Relaxed point defects in ScNbO4 (P2/c)

Each is one defect in a periodic cell, named by the atoms that it adds and removes. Nearby atoms may have rearranged, and its site needn't be the most stable one. Unless it was free, the lattice is the bulk crystal's, which may come from another functional.

One interstitial Si atom (Nb12O48Sc12Si, net moment 2 μB), relaxed in r2SCAN with the lattice free:
73
Lattice="-4.9259 -5.7858 5.1747 -4.889 5.7097 5.125 5.1933 0.1056 -20.5509" pbc="T T T"
O 4.013 -0.623 -18.466
Nb 2.78 1.892 -16.747
O 1.627 2.344 -15.196
O 1.4 -0.592 -14.938
Sc 0.216 -4.783 -14.138
Sc 0.384 1.128 -14.036
O -0.872 -0.576 -13.312
O -1.093 -3.468 -13.197
O -1.084 2.293 -13.078
O 1.57 -2.199 -12.475
O 1.351 0.725 -12.348
Sc 0.269 -0.864 -11.572
Nb -2.216 1.885 -11.511
O -0.922 -5.041 -10.735
O -1.002 0.689 -10.719
O -1.155 -2.194 -10.643
O -1.196 3.515 -10.579
O -3.293 2.245 -9.876
O 1.296 -0.618 -9.767
O -3.462 -0.69 -9.714
Nb -2.11 -1.916 -8.974
Sc 0.037 1.032 -8.952
Nb -2.305 3.92 -8.987
O -1.204 -3.497 -8.143
O -0.986 -0.656 -8.138
O -1.215 2.305 -7.958
O -3.31 -2.26 -7.345
O -3.577 0.675 -7.222
O 1.265 0.801 -7.225
Sc -4.727 -1.067 -6.411
Sc 0.172 -0.881 -6.385
Nb -2.345 1.816 -6.399
Nb -2.293 -3.701 -6.261
O -1.055 -2.195 -5.566
O -1.044 0.708 -5.563
O -1.297 3.475 -5.461
O -3.369 2.243 -4.777
O -3.579 -3.59 -4.719
O -3.589 -0.736 -4.699
Nb -2.388 -2.067 -4.069
Nb -2.335 3.957 -3.873
Sc -4.693 0.95 -3.822
Sc 0.056 1.033 -3.807
O -5.925 -0.688 -3.093
O -1.27 2.311 -2.924
O -1.251 -0.739 -2.761
O -3.397 3.599 -2.269
O -3.352 -2.032 -2.08
O -3.459 0.491 -2.064
Si -2.377 -0.724 -1.362
Nb -2.372 -3.889 -1.268
Sc -5.083 -1.05 -1.286
Nb -2.359 2.088 -1.299
O -1.284 0.462 -0.575
O -1.457 -2.032 -0.539
O -5.925 0.68 -0.484
O -3.515 -0.699 0.122
O -3.433 2.287 0.317
O -3.435 -3.531 0.394
O -3.671 5.088 0.544
Sc -4.778 1.007 1.214
Nb -2.449 -1.966 1.405
O -5.919 -0.688 2.024
O -6.243 2.168 2.173
O -3.441 3.409 2.831
O -3.588 -2.322 3.022
O -3.68 0.632 2.978
Sc -4.861 -0.964 3.824
Sc -4.585 4.623 3.869
O -5.995 0.739 4.662
O -6.221 -2.186 4.839
Nb -7.275 -1.855 6.451
O -8.656 0.578 8.238
